Relaxed point defects in SrPd5Pt3TlSi8 (Pm)

Each is one defect in a periodic cell, named by the atoms that it adds and removes. Nearby atoms may have rearranged, and its site needn't be the most stable one. Unless it was free, the lattice is the bulk crystal's, which may come from another functional.

One interstitial He atom (HePd5Pt3Si8SrTl), relaxed in r2SCAN with the lattice free:
19
Lattice="0.0023 -4.6434 0.0026 -8.3408 -4.6392 0.0007 0.0471 -4.6388 -8.3525" pbc="T T T"
Si -5.079 -7.056 -7.505
Si -3.149 -9.381 -7.445
Pd -5.571 -9.387 -6.921
Pd -2.676 -7.049 -6.881
Pd -6.794 -7.049 -5.716
Pt -1.423 -4.746 -5.674
Si -7.346 -9.38 -5.193
Si -0.869 -7.057 -5.158
Tl -4.158 -7.266 -4.215
Si -7.436 -7.054 -3.29
Si -0.964 -4.735 -3.248
Pt -6.882 -9.385 -2.773
Pd -1.504 -2.404 -2.744
Pd -5.652 -7.043 -1.546
Pt -2.715 -4.745 -1.508
Si -5.135 -4.731 -1.015
Si -3.231 -2.413 -0.948
He -8.335 -5.97 -0.042
Sr -0.004 -3.652 -0.04
